Relaxed point defects in Cd2Zn2TeSe3 (C2)

Each is one defect in a periodic cell, named by the atoms that it adds and removes. Nearby atoms may have rearranged, and its site needn't be the most stable one. Unless it was free, the lattice is the bulk crystal's, which may come from another functional.

One Zn vacancy (Cd16Se24Te8Zn15, net moment 0.8 μB), relaxed in r2SCAN+rVV10:
63
Lattice="-5.3582 0 10.7582 -18.5521 0 10.7676 13.3955 -12.0019 -26.8954" pbc="T T T"
Te 10.723 -10.276 -21.545
Cd 8.675 -12 -20.797
Se 6.698 -10.416 -19.944
Zn 4.789 -11.866 -19.372
Zn 0.756 -11.863 -18.24
Zn 7.39 -8.835 -18.16
Cd -3.138 -11.913 -16.747
Cd 6.038 -11.933 -15.396
Se 3.967 -10.431 -14.647
Zn 2.079 -11.871 -14.018
Se 6.767 -7.781 -13.593
Se 0.084 -10.592 -13.424
Zn 4.708 -8.822 -12.906
Zn -1.963 -11.845 -12.809
Se -3.842 -10.41 -12.393
Se 2.783 -7.428 -12.244
Cd -5.699 -11.99 -11.47
Cd 0.809 -9.026 -11.422
Te -1.268 -7.28 -10.781
Cd -3.33 -9.097 -10.182
Cd 3.315 -6.012 -10.052
Zn -7.175 -8.878 -8.655
Zn -0.585 -5.883 -8.676
Se -2.594 -10.585 -8.092
Se 0.107 -7.4 -6.871
Se -6.474 -10.397 -6.838
Cd -1.867 -9.015 -6.095
Te -3.92 -7.268 -5.384
Te 2.661 -4.276 -5.368
Te -10.489 -10.092 -5.168
Cd -6.043 -8.933 -4.613
Cd 0.621 -6.051 -4.602
Se -8.075 -7.488 -3.859
Se -1.358 -4.409 -3.871
Zn -3.254 -5.865 -3.269
Se -5.251 -4.577 -2.678
Zn -7.264 -5.924 -2.211
Zn -0.652 -2.865 -2.083
Se -9.162 -4.468 -1.515
Cd -11.134 -6.165 -0.858
Cd -4.528 -2.989 -0.692
Cd -8.686 -3.037 0.667
Se -10.628 -7.449 1.449
Se -4.04 -4.429 1.491
Se -14.52 -7.566 2.724
Se -7.942 -4.591 2.676
Se -1.335 -1.604 2.683
Zn -9.951 -5.894 3.239
Zn -3.341 -2.876 3.277
Se -11.823 -4.421 3.882
Se -5.234 -1.42 3.897
Cd -7.21 -3.024 4.67
Cd -13.763 -6.025 4.772
Te -9.25 -1.274 5.407
Cd -11.334 -3.002 6.086
Se -13.33 -1.426 6.884
Zn -15.23 -2.867 7.511
Se -17.211 -1.536 8.141
Se -7.884 -1.394 9.315
Te -18.492 -4.334 10.733
Te -11.974 -1.278 10.763
Se -15.986 -1.429 12.27
Zn -17.883 -2.886 12.847
